Relaxed surfaces of HfScSi4 (Amm2)

Miller indices refer to the conventional cell with roughly a = 3.7 Å, b = 3.7 Å, c = 14.5 Å. A slab's termination, or an adsorbate's site, needn't be the most stable one. Unless it was free, the lattice is the bulk crystal's, which may come from another functional.

A (111) slab with N added as an adsorbate (8 Hf, 1 N, 8 Sc and 32 Si atoms), relaxed in r2SCAN with the first 26 atoms held:
49
Lattice="7.5713 0 0 1.7988 10.2193 0 0 0 25.2192" pbc="T T F"
Si 1.25 4.958 6.843
Si 2.15 10.067 6.843
Si 4.319 1.855 7.25
Si 5.219 6.964 7.25
Hf 1.567 2.311 7.314
Hf 2.467 7.421 7.314
Si 6.594 1.481 7.732
Si 7.494 6.591 7.732
Sc 6.123 4.188 7.919
Sc 7.022 9.298 7.919
Si 3.065 0.65 8.923
Si 3.556 3.376 8.931
Si 3.964 5.76 8.923
Si 4.455 8.485 8.931
Si 7.846 2.523 9.578
Si 8.745 7.632 9.578
Hf 1.483 4.944 9.714
Hf 2.383 10.054 9.714
Sc 5.18 1.659 10.458
Sc 6.08 6.769 10.458
Si 6.38 4.082 10.592
Si 7.28 9.192 10.592
Si 2.643 0.773 11.36
Si 3.083 3.33 11.359
Si 3.542 5.883 11.36
Si 3.983 8.439 11.359
Si 7.853 5.118 12.13
Si 6.935 0.01 12.164
Hf 0.55 2.444 12.248
Hf 1.439 7.555 12.257
Sc 5.188 4.248 13.093
Sc 6.054 9.336 13.086
Si 5.483 1.554 13.192
Si 6.411 6.665 13.172
Si 2.168 0.93 13.821
Si 2.669 3.268 13.819
Si 3.077 6.029 13.801
Si 3.508 8.384 13.825
Hf 8.195 4.999 14.744
Si 6.957 2.625 14.756
Si 7.821 7.645 14.792
Hf 8.947 10.145 14.936
Sc 5.175 6.822 15.511
Sc 4.456 1.647 15.633
Si 3.439 4.556 15.662
Si 4.166 9.717 15.696
Si 5.782 4.15 16.091
Si 6.508 9.015 16.305
N 5.704 0.176 16.449

A (111) slab with N added as an adsorbate (8 Hf, 1 N, 8 Sc and 32 Si atoms), relaxed in r2SCAN with the first 26 atoms held:
49
Lattice="7.5713 0 0 1.7988 10.2193 0 0 0 25.2192" pbc="T T F"
Si 5.762 4.172 6.662
Si 6.661 9.281 6.662
Si 3.431 4.548 7.033
Si 4.33 9.658 7.033
Sc 4.29 1.756 7.232
Sc 5.189 6.866 7.232
Si 6.933 2.543 7.88
Si 7.832 7.653 7.88
Hf 8.171 4.988 7.979
Hf 9.07 10.097 7.979
Si 2.193 0.911 8.907
Si 2.659 3.294 8.918
Si 3.093 6.021 8.907
Si 3.558 8.404 8.918
Si 5.481 1.575 9.573
Si 6.38 6.684 9.573
Sc 5.18 4.262 9.707
Sc 6.08 9.371 9.707
Hf 0.584 2.437 10.451
Hf 1.483 7.546 10.451
Si 6.946 0.016 10.587
Si 7.846 5.125 10.587
Si 2.643 0.773 11.359
Si 3.083 3.33 11.36
Si 3.542 5.883 11.359
Si 3.983 8.439 11.36
Si 6.334 4.095 12.138
Si 7.257 9.208 12.203
Sc 5.205 1.652 12.32
Sc 6.091 6.759 12.325
Hf 1.467 4.949 13.014
Hf 2.376 10.1 13.023
Si 7.805 2.537 13.115
Si 8.708 7.63 13.158
Si 3.069 0.614 13.82
Si 3.531 3.371 13.806
Si 3.961 5.733 13.795
Si 4.4 8.478 13.845
Sc 6.081 4.153 14.808
Si 6.584 1.49 14.866
Si 7.436 6.466 14.866
Sc 7.247 9.202 15.03
Hf 1.534 2.321 15.374
Si 4.315 1.821 15.466
Si 5.191 6.962 15.494
Hf 2.332 7.395 15.507
Si 1.186 4.928 15.907
Si 0.447 0.081 16.135
N 8.898 8.891 16.422

A (111) slab (8 Hf, 8 Sc and 32 Si atoms), relaxed in r2SCAN with the first 26 atoms held:
48
Lattice="7.5713 0 0 1.7988 10.2193 0 0 0 25.2192" pbc="T T F"
Si 1.25 4.958 6.843
Si 2.15 10.067 6.843
Si 4.319 1.855 7.25
Si 5.219 6.964 7.25
Hf 1.567 2.311 7.314
Hf 2.467 7.421 7.314
Si 6.594 1.481 7.732
Si 7.494 6.591 7.732
Sc 6.123 4.188 7.919
Sc 7.022 9.298 7.919
Si 3.065 0.65 8.923
Si 3.556 3.376 8.931
Si 3.964 5.76 8.923
Si 4.455 8.485 8.931
Si 7.846 2.523 9.578
Si 8.745 7.632 9.578
Hf 1.483 4.944 9.714
Hf 2.383 10.054 9.714
Sc 5.18 1.659 10.458
Sc 6.08 6.769 10.458
Si 6.38 4.082 10.592
Si 7.28 9.192 10.592
Si 2.643 0.773 11.36
Si 3.083 3.33 11.359
Si 3.542 5.883 11.36
Si 3.983 8.439 11.359
Si 6.938 0.008 12.141
Si 7.838 5.118 12.14
Hf 0.539 2.44 12.265
Hf 1.439 7.55 12.265
Sc 5.185 4.248 13.112
Sc 6.085 9.357 13.111
Si 5.534 1.571 13.191
Si 6.435 6.68 13.19
Si 2.177 0.911 13.809
Si 2.639 3.289 13.797
Si 3.077 6.019 13.811
Si 3.537 8.393 13.799
Hf 8.178 4.986 14.76
Hf 9.078 10.095 14.761
Si 6.952 2.543 14.888
Si 7.852 7.653 14.889
Sc 4.276 1.757 15.495
Sc 5.177 6.865 15.496
Si 3.43 4.536 15.685
Si 4.32 9.649 15.682
Si 5.755 4.172 16.096
Si 6.646 9.28 16.099
